Relaxed point defects in Cd3Zn2TeSe4 (Imm2)

Each is one defect in a periodic cell, named by the atoms that it adds and removes. Nearby atoms may have rearranged, and its site needn't be the most stable one. Unless it was free, the lattice is the bulk crystal's, which may come from another functional.

Mo in place of one Cd atom (Cd14MoSe20Te5Zn10, charge -1, atomic moments summing to 1 μB), relaxed in HSE06:
50
Lattice="-8.4308 0 -5.9294 -2.1077 10.7387 -2.9647 4.2154 0 -11.8589" pbc="T T T"
Cd -4.292 8.52 -17.726
Zn -4.2 4.498 -17.586
Te -2.458 0.027 -16.394
Se -2.08 4.497 -16.262
Se -2.203 8.4 -16.077
Se -6.336 8.413 -16.021
Cd -2.183 2.288 -14.767
Zn -6.332 6.355 -14.673
Zn -2.11 6.379 -14.663
Te 0.302 10.736 -13.433
Se -4.218 6.245 -13.313
Se -0.014 6.275 -13.295
Se -4.233 2.322 -13.071
Se -0.093 2.35 -13.117
Te -8.467 10.735 -12.935
Cd 0.06 0.007 -11.872
Cd -4.231 0.004 -11.795
Cd 0.058 8.484 -11.792
Zn -4.205 4.358 -11.704
Zn -0.021 4.38 -11.717
Cd -4.183 8.31 -11.669
Cd -8.432 8.273 -11.593
Se 2.088 4.477 -10.351
Se -6.305 4.475 -10.338
Se -2.106 4.485 -10.336
Te -2.051 -0.001 -10.076
Se -6.275 8.394 -10.078
Se -2.04 8.413 -10.131
Cd 2.15 2.263 -8.85
Cd -6.374 10.737 -8.798
Cd -2.135 10.728 -8.839
Cd -2.073 2.421 -8.693
Zn -6.329 6.356 -8.717
Zn -2.08 6.382 -8.733
Cd -6.342 2.461 -8.62
Se -4.198 6.245 -7.395
Se 0.013 6.243 -7.366
Se -8.426 6.32 -7.372
Se 0.072 2.302 -7.166
Se -4.174 2.334 -7.117
Se -8.445 2.462 -7.057
Te -4.233 10.71 -7.016
Zn 0.039 4.332 -5.775
Zn -4.194 4.375 -5.76
Cd -4.228 8.247 -5.667
Se -2.077 4.419 -4.435
Se -2.116 8.276 -4.116
Zn -2.115 6.262 -2.771
Cd -2.108 2.429 -2.701
Mo -0.019 0.003 -0.59

Mo in place of one Cd atom (Cd14MoSe20Te5Zn10, charge +3, atomic moments summing to 0.9 μB), loosely relaxed in HSE06:
50
Lattice="-8.4308 0 -5.9294 -2.1077 10.7387 -2.9647 4.2154 0 -11.8589" pbc="T T T"
Te -4.395 10.718 -19.103
Cd -4.233 8.158 -17.564
Zn -4.232 4.415 -17.533
Se -2.094 4.479 -16.315
Se -2.104 8.395 -16.058
Se -6.315 8.416 -16.038
Zn -2.172 6.347 -14.676
Zn -6.341 6.373 -14.659
Cd -6.274 10.728 -14.74
Cd -2.14 2.522 -14.596
Se -0.037 6.259 -13.356
Se -4.245 6.224 -13.339
Se -4.214 2.304 -13.055
Se 0.023 2.349 -13.123
Te -8.497 10.732 -13.085
Te -4.117 10.736 -13.016
Cd -0.023 0.015 -11.936
Cd -8.331 8.34 -11.75
Zn -4.213 4.373 -11.705
Zn -0.042 4.38 -11.721
Cd -4.232 8.28 -11.705
Cd 0.016 8.219 -11.633
Se -2.114 4.511 -10.379
Se 2.072 4.493 -10.385
Se -6.314 4.47 -10.34
Te 2.298 0.011 -10.221
Se -2.109 8.403 -10.154
Se -6.334 8.356 -10.09
Cd -6.326 10.735 -9.012
Cd -6.222 2.382 -8.781
Cd -2.11 2.46 -8.752
Zn -2.083 6.378 -8.76
Zn -6.265 6.322 -8.722
Cd 2.117 2.557 -8.639
Se -8.409 6.171 -7.407
Se -4.163 6.268 -7.377
Se -0.012 6.259 -7.386
Se -0.009 2.365 -7.164
Se -4.21 2.368 -7.136
Se -8.419 2.134 -6.989
Cd -0.049 0.007 -6.011
Zn -4.181 4.4 -5.771
Zn 0.047 4.392 -5.777
Cd -4.275 8.351 -5.82
Se -2.067 4.539 -4.427
Te -2.164 0.014 -4.198
Se -2.129 8.585 -3.998
Mo -2.103 10.729 -2.984
Cd -2.146 2.426 -2.881
Zn -2.123 6.272 -2.702

V in place of one Cd atom (Cd14Se20Te5VZn10, charge +3), loosely relaxed in r2SCAN+rVV10:
50
Lattice="-8.4308 0 -5.9294 -2.1077 10.7387 -2.9647 4.2154 0 -11.8589" pbc="T T T"
V -6.322 10.725 -20.685
Te -4.39 10.715 -19.1
Zn -4.247 4.384 -17.562
Cd -4.229 8.161 -17.594
Se -2.105 4.49 -16.342
Se -2.105 8.385 -16.062
Se -6.316 8.412 -16.047
Zn -2.173 6.345 -14.693
Zn -6.342 6.368 -14.673
Cd -6.258 10.728 -14.747
Cd -2.129 2.518 -14.627
Se -4.245 6.209 -13.359
Se -0.043 6.245 -13.374
Se -4.207 2.308 -13.062
Se 0.02 2.367 -13.117
Te -8.482 10.726 -13.081
Te -4.091 10.735 -12.999
Cd -0.02 0.016 -11.966
Zn -4.226 4.376 -11.71
Zn -0.056 4.389 -11.717
Cd 0.004 8.22 -11.657
Cd -8.369 8.32 -11.712
Cd -4.227 8.252 -11.705
Se -2.128 4.525 -10.39
Se 2.065 4.502 -10.404
Se -6.314 4.479 -10.341
Te 2.3 0.017 -10.206
Se -6.331 8.341 -10.08
Se -2.106 8.39 -10.142
Cd -6.323 10.736 -9.039
Cd -6.255 2.391 -8.756
Zn -2.083 6.372 -8.756
Cd -2.108 2.48 -8.745
Cd 2.116 2.549 -8.663
Zn -6.266 6.318 -8.707
Se -8.422 6.152 -7.424
Se -4.157 6.258 -7.376
Se -0.006 6.253 -7.394
Se -0.004 2.372 -7.157
Se -4.213 2.383 -7.13
Se -8.425 2.07 -6.954
Cd -0.052 0.007 -6.009
Zn -4.172 4.402 -5.759
Zn 0.048 4.393 -5.781
Cd -4.236 8.341 -5.792
Se -2.059 4.559 -4.429
Te -2.184 0.023 -4.186
Se -2.115 8.641 -3.971
Cd -2.113 2.451 -2.848
Zn -2.13 6.321 -2.73

V in place of one Cd atom (Cd14Se20Te5VZn10, charge +1, atomic moments summing to 1.8 μB), loosely relaxed in r2SCAN+rVV10:
50
Lattice="-8.4308 0 -5.9294 -2.1077 10.7387 -2.9647 4.2154 0 -11.8589" pbc="T T T"
Te -4.326 10.716 -19.062
Zn -4.222 4.381 -17.603
Cd -4.239 8.25 -17.627
Se -2.105 4.494 -16.313
Se -2.13 8.377 -16.058
Se -6.327 8.381 -16.036
Cd -6.282 10.732 -14.807
Cd -2.134 2.441 -14.667
Zn -2.14 6.349 -14.679
Zn -6.338 6.352 -14.666
Se -0.02 6.239 -13.351
Se -4.231 6.22 -13.341
Se -4.213 2.343 -13.062
Se -0.014 2.361 -13.108
Te -8.438 10.731 -13.051
Cd 0.023 0.007 -11.918
Zn -4.222 4.381 -11.694
Zn -0.016 4.383 -11.714
Cd -8.423 8.307 -11.671
Cd -4.215 8.284 -11.699
Cd 0.009 8.293 -11.699
Se -2.109 4.516 -10.377
Se 2.094 4.496 -10.383
Se -6.32 4.484 -10.341
Te 2.222 0.007 -10.183
Te -2.035 0.001 -10.07
Se -6.315 8.355 -10.097
Se -2.095 8.395 -10.129
Cd -6.351 10.736 -8.962
Cd -6.311 2.414 -8.705
Cd -2.097 2.456 -8.735
Cd 2.12 2.454 -8.717
Zn -6.287 6.342 -8.716
Zn -2.098 6.372 -8.748
Se -8.429 6.192 -7.42
Se -0.007 6.248 -7.391
Se -4.179 6.259 -7.379
Se 0.014 2.357 -7.152
Se -8.431 2.238 -7.054
Se -4.198 2.373 -7.137
Cd -0.027 0.004 -5.946
Zn -4.2 4.394 -5.768
Zn 0.024 4.384 -5.778
Cd -4.211 8.326 -5.745
Se -2.085 4.522 -4.433
Te -2.161 0.013 -4.16
Se -2.107 8.494 -4.084
V -2.1 10.736 -2.99
Cd -2.098 2.446 -2.795
Zn -2.123 6.345 -2.786

V in place of one Cd atom (Cd14Se20Te5VZn10, charge -1, atomic moments summing to 3.1 μB), loosely relaxed in r2SCAN+rVV10:
50
Lattice="-8.4308 0 -5.9294 -2.1077 10.7387 -2.9647 4.2154 0 -11.8589" pbc="T T T"
Cd -4.225 8.427 -17.676
Zn -4.195 4.454 -17.604
Se -2.087 4.496 -16.269
Te -2.335 0.012 -16.218
Se -2.136 8.379 -16.051
Se -6.312 8.377 -16.033
Cd -6.299 10.736 -14.826
Cd -2.122 2.339 -14.712
Zn -6.337 6.349 -14.665
Zn -2.108 6.36 -14.665
Se -4.217 6.236 -13.333
Se -0.001 6.247 -13.318
Te 0.167 10.737 -13.188
Se -4.211 2.354 -13.071
Se -0.035 2.362 -13.086
Te -4.155 10.735 -13.051
Cd 0.079 0.003 -11.882
Zn -4.215 4.381 -11.706
Zn -0.007 4.388 -11.703
Cd -4.212 8.297 -11.679
Cd 0.011 8.372 -11.715
Cd -8.457 8.294 -11.638
Se -6.318 4.49 -10.364
Se -2.112 4.493 -10.36
Se 2.105 4.493 -10.359
Te -6.311 -0.001 -10.055
Se -6.31 8.382 -10.09
Se -2.093 8.379 -10.102
Cd -2.139 10.732 -8.871
Cd 2.115 2.368 -8.761
Cd -6.332 2.444 -8.683
Cd -2.094 2.429 -8.708
Zn -6.332 6.351 -8.736
Zn -2.112 6.352 -8.732
Se -4.216 6.23 -7.395
Se -0.009 6.241 -7.388
Se -8.415 6.28 -7.384
Se 0.023 2.343 -7.135
Se -8.417 2.423 -7.082
Se -4.196 2.352 -7.125
Te -4.242 10.726 -7.049
Cd -4.244 0 -5.876
Zn -4.217 4.377 -5.76
Zn 0.007 4.374 -5.773
Cd -4.181 8.261 -5.698
Se -2.098 4.459 -4.436
Se -2.106 8.327 -4.102
Zn -2.099 6.293 -2.79
Cd -2.079 2.442 -2.727
V -0.071 0.007 -0.377

V in place of one Cd atom (Cd14Se20Te5VZn10, charge -3, atomic moments summing to 3 μB), loosely relaxed in r2SCAN+rVV10:
50
Lattice="-8.4308 0 -5.9294 -2.1077 10.7387 -2.9647 4.2154 0 -11.8589" pbc="T T T"
Te -4.189 10.471 -18.231
Zn -4.244 4.535 -17.664
V -4.241 7.997 -17.322
Se -2.09 4.467 -16.316
Se -6.352 8.313 -15.977
Se -2.109 8.294 -15.987
Cd -6.31 10.725 -14.896
Cd -1.998 10.703 -14.86
Cd -2.087 2.376 -14.68
Zn -2.04 6.296 -14.652
Zn -6.351 6.325 -14.627
Se -4.195 6.235 -13.335
Se 0.056 6.255 -13.304
Se -4.217 2.397 -13.061
Se 0.004 2.396 -13.023
Zn -4.237 4.4 -11.693
Zn 0.05 4.41 -11.681
Cd -4.198 8.322 -11.685
Cd 0.063 8.441 -11.749
Cd -8.476 8.306 -11.636
Te 2.435 0.004 -10.355
Se -6.338 4.443 -10.364
Se -2.098 4.55 -10.387
Se 2.121 4.477 -10.317
Te -6.354 0.005 -10.11
Te -2.057 0.023 -10.113
Se -6.302 8.32 -10.141
Se -2.06 8.429 -10.132
Cd 2.16 2.289 -8.8
Zn -6.342 6.33 -8.764
Zn -2.126 6.407 -8.753
Cd -2.071 2.472 -8.746
Cd -6.361 2.414 -8.626
Se -0.033 6.232 -7.387
Se -4.227 6.346 -7.414
Se -8.439 6.371 -7.418
Se 0.058 2.327 -7.183
Se -4.151 2.49 -7.19
Se -8.527 2.489 -7.14
Cd -7.683 0.047 -6.086
Cd -4.975 0.04 -6.149
Cd -0.139 0.01 -5.854
Zn 0.009 4.352 -5.801
Zn -4.202 4.474 -5.825
Cd -4.294 8.493 -5.811
Se -2.098 4.47 -4.485
Te -2.476 0.066 -4.41
Se -2.198 8.367 -4.199
Zn -2.101 6.339 -2.86
Cd -2.146 2.365 -2.836

V in place of one Cd atom (Cd14Se20Te5VZn10, charge -2, atomic moments summing to 2.5 μB), loosely relaxed in r2SCAN+rVV10:
50
Lattice="-8.4308 0 -5.9294 -2.1077 10.7387 -2.9647 4.2154 0 -11.8589" pbc="T T T"
Cd -4.237 8.441 -17.687
Zn -4.19 4.456 -17.597
Te -2.346 0.006 -16.263
Se -2.083 4.494 -16.267
Se -2.147 8.373 -16.061
Se -6.319 8.374 -16.038
Cd -6.288 10.736 -14.838
Cd -2.133 2.322 -14.728
Zn -6.335 6.349 -14.667
Zn -2.111 6.361 -14.665
Se -4.219 6.235 -13.336
Se -0.006 6.251 -13.318
Te 0.146 10.733 -13.199
Se -4.208 2.362 -13.068
Se -0.054 2.38 -13.089
Cd 0.065 0.008 -11.913
Zn -4.218 4.386 -11.701
Zn -0.008 4.396 -11.695
Cd -4.208 8.297 -11.682
Cd 0.002 8.377 -11.711
Cd -8.441 8.3 -11.639
Se -6.322 4.492 -10.357
Se -2.114 4.493 -10.357
Se 2.109 4.496 -10.364
Te -6.304 0.004 -10.056
Te -2.044 -0.001 -10.083
Se -6.299 8.378 -10.081
Se -2.098 8.366 -10.092
Cd -2.142 10.73 -8.876
Cd 2.123 2.368 -8.764
Cd -6.333 2.443 -8.678
Cd -2.077 2.432 -8.702
Zn -6.327 6.347 -8.728
Zn -2.1 6.341 -8.722
Se -4.209 6.227 -7.389
Se -0.004 6.24 -7.381
Se -8.413 6.275 -7.383
Se 0.036 2.348 -7.128
Se -8.421 2.417 -7.07
Se -4.191 2.358 -7.129
Te -4.236 10.728 -7.029
Cd -4.22 0.004 -5.885
Zn -4.212 4.373 -5.754
Zn 0.008 4.374 -5.767
Cd -4.18 8.259 -5.688
Se -2.099 4.458 -4.427
Se -2.095 8.321 -4.101
Zn -2.101 6.29 -2.783
Cd -2.086 2.445 -2.711
V -0.109 -0.001 -0.391

V in place of one Cd atom (Cd14Se20Te5VZn10, atomic moments summing to 2.6 μB), loosely relaxed in r2SCAN+rVV10:
50
Lattice="-8.4308 0 -5.9294 -2.1077 10.7387 -2.9647 4.2154 0 -11.8589" pbc="T T T"
Cd -4.244 8.378 -17.659
Zn -4.212 4.465 -17.592
Se -2.098 4.508 -16.284
Te -2.283 0.008 -16.177
Se -2.145 8.383 -16.054
Se -6.328 8.393 -16.023
Cd -2.136 2.384 -14.702
Zn -6.337 6.356 -14.666
Zn -2.118 6.362 -14.666
Se -4.224 6.229 -13.331
Se -0.01 6.241 -13.325
Se -4.221 2.345 -13.067
Se -0.037 2.362 -13.098
Cd 0.045 0.008 -11.881
Cd -4.2 0.004 -11.828
Zn -4.217 4.374 -11.699
Zn -0.014 4.384 -11.707
Cd -4.201 8.292 -11.684
Cd 0.029 8.368 -11.74
Cd -8.439 8.276 -11.639
Se -6.319 4.487 -10.353
Se -2.111 4.503 -10.361
Se 2.092 4.503 -10.362
Te 2.276 0.003 -10.251
Te -2.05 0.001 -10.068
Se -6.3 8.37 -10.092
Se -2.07 8.397 -10.125
Te -6.334 0 -10.024
Cd -6.357 10.735 -8.885
Cd -2.128 10.734 -8.875
Cd 2.126 2.378 -8.774
Cd -2.097 2.443 -8.71
Cd -6.345 2.455 -8.667
Zn -6.316 6.347 -8.725
Zn -2.099 6.371 -8.746
Se -4.196 6.238 -7.395
Se -0.004 6.238 -7.389
Se -8.424 6.262 -7.395
Se 0.035 2.334 -7.153
Se -8.439 2.41 -7.052
Se -4.201 2.358 -7.127
Te -4.247 10.725 -7.074
Zn -4.215 4.382 -5.762
Zn 0.021 4.362 -5.782
Cd -4.202 8.27 -5.713
Se -2.088 4.457 -4.447
Se -2.109 8.321 -4.096
V -2.107 10.735 -3.277
Cd -2.091 2.438 -2.752
Zn -2.11 6.267 -2.783

V in place of one Cd atom (Cd14Se20Te5VZn10, charge +2, atomic moments summing to 1.1 μB), loosely relaxed in r2SCAN+rVV10:
50
Lattice="-8.4308 0 -5.9294 -2.1077 10.7387 -2.9647 4.2154 0 -11.8589" pbc="T T T"
Te -4.2 10.576 -18.851
Zn -4.22 4.398 -17.575
V -4.204 8.273 -17.56
Se -2.093 4.44 -16.294
Se -2.234 8.332 -16.14
Se -6.18 8.353 -16.15
Zn -6.287 6.288 -14.682
Zn -2.158 6.274 -14.673
Cd -2.118 2.425 -14.6
Se -0.044 6.251 -13.354
Se -4.22 6.231 -13.33
Se -4.253 2.375 -13.082
Se 0.022 2.363 -13.086
Te -8.436 10.734 -13.059
Te -4.226 10.709 -13.06
Cd -4.223 0.016 -11.924
Cd -0.005 0.007 -11.916
Zn -4.229 4.394 -11.679
Zn -0.055 4.387 -11.711
Cd -8.438 8.272 -11.714
Cd -4.19 8.276 -11.666
Cd -0.004 8.307 -11.719
Se -2.13 4.486 -10.365
Se 2.074 4.487 -10.402
Se -6.335 4.539 -10.348
Te 2.141 0.01 -10.118
Se -6.334 8.369 -10.118
Se -2.069 8.386 -10.101
Cd -6.324 10.72 -8.977
Zn -2.086 6.345 -8.758
Cd -2.13 2.427 -8.716
Cd -6.288 2.462 -8.749
Cd 2.055 2.461 -8.723
Zn -6.265 6.382 -8.717
Se 0.035 6.247 -7.452
Se -4.184 6.218 -7.393
Se -8.435 6.388 -7.277
Se -8.377 2.408 -7.133
Se -4.231 2.356 -7.103
Se -0.028 2.375 -7.128
Cd -8.404 0.04 -6.012
Cd -0.039 0.015 -5.968
Zn 0.021 4.42 -5.788
Cd -4.205 8.294 -5.795
Zn -4.175 4.389 -5.733
Se -2.058 4.56 -4.414
Se -2.118 8.413 -4.191
Te -2.159 0.036 -4.115
Cd -2.065 2.508 -2.77
Zn -2.173 6.417 -2.808

V in place of one Cd atom (Cd14Se20Te5VZn10, charge +1, atomic moments summing to 1.8 μB), loosely relaxed in HSE06:
50
Lattice="-8.4308 0 -5.9294 -2.1077 10.7387 -2.9647 4.2154 0 -11.8589" pbc="T T T"
Te -4.367 10.714 -19.078
Zn -4.224 4.37 -17.602
Cd -4.246 8.264 -17.625
Se -2.1 4.483 -16.313
Se -2.131 8.385 -16.065
Se -6.328 8.396 -16.042
Cd -6.294 10.733 -14.801
Cd -2.135 2.433 -14.671
Zn -2.146 6.348 -14.679
Zn -6.335 6.36 -14.664
Se -4.233 6.234 -13.327
Se -0.022 6.259 -13.348
Se -4.21 2.33 -13.074
Se -0.009 2.354 -13.116
Te -8.44 10.725 -13.061
Te -4.159 10.737 -13.052
Cd 0.016 0.006 -11.916
Zn -4.21 4.37 -11.698
Zn -0.019 4.384 -11.723
Cd -8.43 8.33 -11.668
Cd -4.219 8.302 -11.694
Cd 0.009 8.305 -11.693
Se -2.104 4.503 -10.365
Se 2.09 4.485 -10.374
Se -6.309 4.462 -10.333
Te 2.257 0 -10.199
Se -6.322 8.369 -10.103
Se -2.097 8.402 -10.13
Cd -6.31 2.388 -8.709
Cd -2.096 2.441 -8.734
Cd 2.123 2.44 -8.719
Zn -6.296 6.341 -8.721
Zn -2.09 6.375 -8.74
Se -8.425 6.202 -7.401
Se -4.185 6.278 -7.374
Se 0 6.267 -7.375
Se 0.016 2.355 -7.153
Se -8.428 2.226 -7.059
Se -4.2 2.365 -7.144
Cd -4.248 -0.001 -5.99
Cd -0.023 0.005 -5.941
Zn -4.184 4.394 -5.769
Zn 0.036 4.387 -5.77
Cd -4.214 8.347 -5.742
Se -2.078 4.506 -4.413
Te -2.16 0.009 -4.177
Se -2.11 8.503 -4.079
V -2.101 10.738 -3.009
Cd -2.093 2.425 -2.796
Zn -2.119 6.348 -2.776

V in place of one Cd atom (Cd14Se20Te5VZn10, atomic moments summing to 2.6 μB), loosely relaxed in HSE06:
50
Lattice="-8.4308 0 -5.9294 -2.1077 10.7387 -2.9647 4.2154 0 -11.8589" pbc="T T T"
Cd -4.252 8.395 -17.66
Zn -4.212 4.46 -17.589
Se -2.089 4.496 -16.282
Te -2.324 0.005 -16.187
Se -2.148 8.394 -16.06
Se -6.331 8.409 -16.034
Cd -2.137 2.371 -14.707
Zn -6.332 6.367 -14.666
Zn -2.122 6.365 -14.667
Se -4.223 6.243 -13.32
Se -0.015 6.255 -13.318
Se -4.219 2.331 -13.08
Se -0.033 2.349 -13.104
Te -8.445 10.73 -12.994
Te -4.184 10.737 -13.049
Cd 0.04 0.005 -11.869
Cd -4.217 0.005 -11.824
Zn -4.207 4.365 -11.705
Zn -0.015 4.379 -11.713
Cd -4.206 8.31 -11.679
Cd 0.025 8.382 -11.738
Cd -8.448 8.291 -11.636
Se -2.107 4.49 -10.353
Se 2.091 4.492 -10.352
Te 2.317 0 -10.273
Se -6.308 4.476 -10.344
Se -6.309 8.384 -10.097
Se -2.075 8.402 -10.123
Cd -6.361 10.735 -8.868
Cd -2.119 10.735 -8.871
Cd 2.13 2.362 -8.779
Cd -6.342 2.437 -8.671
Cd -2.094 2.428 -8.711
Zn -6.321 6.353 -8.724
Zn -2.091 6.372 -8.738
Se -8.426 6.275 -7.383
Se -4.199 6.25 -7.392
Se 0.005 6.251 -7.377
Se 0.037 2.331 -7.156
Se -4.2 2.345 -7.133
Se -8.436 2.409 -7.061
Te -4.237 10.716 -7.082
Zn -4.196 4.38 -5.766
Zn 0.033 4.363 -5.775
Cd -4.21 8.281 -5.712
Se -2.082 4.449 -4.427
Se -2.116 8.325 -4.105
V -2.1 10.736 -3.289
Cd -2.089 2.42 -2.752
Zn -2.116 6.277 -2.774

V in place of one Cd atom (Cd14Se20Te5VZn10, charge +3), relaxed in HSE06:
50
Lattice="-8.4308 0 -5.9294 -2.1077 10.7387 -2.9647 4.2154 0 -11.8589" pbc="T T T"
V -6.321 10.728 -20.712
Te -4.424 10.71 -19.115
Zn -4.237 4.389 -17.553
Cd -4.238 8.161 -17.584
Se -2.101 4.481 -16.325
Se -2.111 8.392 -16.067
Se -6.319 8.423 -16.049
Zn -2.176 6.348 -14.681
Zn -6.345 6.377 -14.666
Cd -6.255 10.728 -14.737
Cd -2.134 2.518 -14.617
Se -0.039 6.262 -13.367
Se -4.25 6.221 -13.342
Se -4.207 2.296 -13.067
Se 0.018 2.352 -13.124
Te -8.486 10.726 -13.1
Te -4.09 10.733 -13.009
Cd -0.032 0.012 -11.967
Zn -4.215 4.365 -11.707
Zn -0.044 4.386 -11.726
Cd -8.356 8.345 -11.724
Cd -4.232 8.269 -11.702
Cd 0.003 8.219 -11.64
Se -2.114 4.512 -10.382
Se 2.073 4.492 -10.391
Se -6.311 4.464 -10.331
Te 2.325 0.01 -10.227
Se -6.334 8.35 -10.086
Se -2.112 8.405 -10.148
Cd -6.323 10.736 -9.042
Cd -6.237 2.368 -8.767
Zn -2.081 6.379 -8.756
Cd -2.104 2.464 -8.749
Cd 2.119 2.548 -8.653
Zn -6.261 6.318 -8.709
Se -8.416 6.163 -7.415
Se -4.155 6.279 -7.365
Se -0.009 6.267 -7.38
Se -0.002 2.367 -7.163
Se -4.208 2.376 -7.137
Se -8.427 2.05 -6.96
Cd -0.059 0.011 -6.001
Zn -4.175 4.406 -5.764
Zn 0.053 4.394 -5.776
Cd -4.253 8.365 -5.797
Se -2.064 4.538 -4.421
Te -2.192 0.021 -4.201
Se -2.117 8.663 -3.973
Cd -2.128 2.431 -2.859
Zn -2.126 6.301 -2.723

V in place of one Cd atom (Cd14Se20Te5VZn10, charge -1, atomic moments summing to 3.1 μB), loosely relaxed in HSE06:
50
Lattice="-8.4308 0 -5.9294 -2.1077 10.7387 -2.9647 4.2154 0 -11.8589" pbc="T T T"
Cd -4.226 8.453 -17.678
Zn -4.194 4.447 -17.608
Se -2.084 4.489 -16.264
Te -2.371 0.012 -16.232
Se -6.32 8.392 -16.044
Se -2.139 8.386 -16.049
Cd -6.315 10.738 -14.823
Cd -2.115 2.321 -14.719
Zn -6.329 6.357 -14.668
Zn -2.104 6.363 -14.658
Se -4.216 6.248 -13.317
Se -0.002 6.264 -13.298
Te 0.2 10.726 -13.181
Se -4.212 2.344 -13.086
Se -0.03 2.355 -13.087
Te -4.175 10.733 -13.07
Te -8.43 10.732 -13.034
Cd 0.098 0.001 -11.864
Zn -4.204 4.37 -11.707
Zn -0.003 4.383 -11.705
Cd -4.217 8.321 -11.675
Cd 0.007 8.399 -11.719
Cd -8.47 8.313 -11.633
Se -6.308 4.485 -10.354
Se -2.105 4.483 -10.346
Se 2.105 4.48 -10.346
Se -6.318 8.392 -10.1
Se -2.094 8.389 -10.106
Cd -2.137 10.734 -8.864
Cd 2.119 2.34 -8.774
Cd -6.372 10.737 -8.823
Cd -6.34 2.426 -8.682
Cd -2.096 2.409 -8.71
Zn -6.335 6.36 -8.728
Zn -2.101 6.358 -8.725
Se -4.211 6.248 -7.391
Se -8.423 6.296 -7.371
Se 0.006 6.252 -7.378
Se -4.201 2.341 -7.136
Se 0.028 2.338 -7.146
Se -8.41 2.431 -7.094
Te -4.221 10.716 -7.055
Zn -4.203 4.375 -5.766
Zn 0.019 4.37 -5.768
Cd -4.188 8.283 -5.69
Se -2.093 4.44 -4.422
Se -2.112 8.313 -4.12
Zn -2.106 6.294 -2.786
Cd -2.068 2.415 -2.72
V -0.102 0.007 -0.412

V in place of one Cd atom (Cd14Se20Te5VZn10, charge -3, atomic moments summing to 3.1 μB), relaxed in HSE06:
50
Lattice="-8.4308 0 -5.9294 -2.1077 10.7387 -2.9647 4.2154 0 -11.8589" pbc="T T T"
Cd -4.226 8.44 -17.669
Zn -4.187 4.436 -17.63
Se -2.082 4.477 -16.275
Te -2.329 0.01 -16.228
Se -2.129 8.371 -16.06
Se -6.32 8.373 -16.038
Cd -1.967 10.734 -14.864
Cd -6.331 10.735 -14.841
Cd -2.096 2.325 -14.709
Zn -6.315 6.337 -14.676
Zn -2.109 6.353 -14.664
Se -4.213 6.255 -13.323
Se -0.005 6.268 -13.315
Se -4.192 2.36 -13.076
Se -0.013 2.369 -13.08
Te 0.137 10.727 -13.093
Te -8.434 10.733 -13.016
Zn -4.198 4.385 -11.707
Zn 0 4.399 -11.708
Cd -4.23 8.337 -11.684
Cd -0.024 8.358 -11.669
Cd -8.502 8.298 -11.627
Se -6.302 4.488 -10.358
Se -2.099 4.472 -10.354
Se 2.117 4.478 -10.373
Te -2.056 -0.001 -10.144
Se -6.332 8.383 -10.101
Se -2.131 8.361 -10.079
Cd -2.13 10.733 -8.887
Cd -6.348 2.431 -8.688
Cd -2.079 2.396 -8.713
Cd 2.124 2.384 -8.739
Zn -2.097 6.328 -8.718
Zn -6.327 6.356 -8.731
Se -4.212 6.235 -7.392
Se -8.421 6.293 -7.384
Se 0.011 6.255 -7.394
Se -4.198 2.348 -7.149
Se -8.416 2.401 -7.085
Se 0.026 2.355 -7.127
Te -4.234 10.735 -7.08
Cd -4.249 0.001 -5.905
Zn -4.196 4.368 -5.766
Zn 0.029 4.39 -5.774
Cd -4.183 8.289 -5.72
Se -2.086 4.457 -4.429
Se -2.139 8.349 -4.097
Zn -2.107 6.313 -2.795
Cd -2.062 2.429 -2.731
V -0.152 0.012 -0.301

V in place of one Cd atom (Cd14Se20Te5VZn10, charge +2, atomic moments summing to 1 μB), loosely relaxed in HSE06:
50
Lattice="-8.4308 0 -5.9294 -2.1077 10.7387 -2.9647 4.2154 0 -11.8589" pbc="T T T"
Te -4.427 10.696 -19.106
Zn -4.228 4.378 -17.572
Cd -4.246 8.219 -17.608
Se -2.098 4.486 -16.311
Se -2.125 8.393 -16.072
Se -6.325 8.408 -16.045
Cd -6.28 10.729 -14.77
Zn -6.341 6.366 -14.664
Zn -2.162 6.353 -14.682
Cd -2.139 2.465 -14.65
Se -0.03 6.255 -13.355
Se -4.243 6.227 -13.336
Se -4.21 2.314 -13.07
Se 0.001 2.351 -13.124
Te -8.469 10.722 -13.076
Te -4.118 10.737 -13.038
Cd 0.014 0.011 -11.933
Zn -4.213 4.368 -11.701
Zn -0.034 4.381 -11.722
Cd -8.396 8.343 -11.688
Cd -4.225 8.289 -11.698
Cd 0.015 8.272 -11.678
Se -2.11 4.507 -10.371
Se 2.083 4.486 -10.382
Se -6.312 4.459 -10.329
Te 2.32 0.012 -10.225
Se -6.327 8.363 -10.088
Se -2.097 8.406 -10.144
Cd -6.278 2.379 -8.726
Cd -2.099 2.453 -8.741
Cd 2.125 2.48 -8.695
Zn -6.28 6.329 -8.714
Zn -2.084 6.38 -8.748
Se -8.424 6.182 -7.406
Se -4.169 6.285 -7.365
Se -0.007 6.273 -7.372
Se 0.012 2.363 -7.162
Se -4.196 2.37 -7.138
Se -8.436 2.149 -7.012
Cd -4.246 0.001 -6.017
Cd -0.042 0.009 -5.977
Zn -4.18 4.4 -5.766
Zn 0.045 4.392 -5.772
Cd -4.227 8.36 -5.762
Se -2.07 4.518 -4.414
Te -2.178 0.007 -4.187
Se -2.107 8.577 -4.02
V -2.104 10.735 -3
Cd -2.112 2.421 -2.828
Zn -2.126 6.321 -2.744
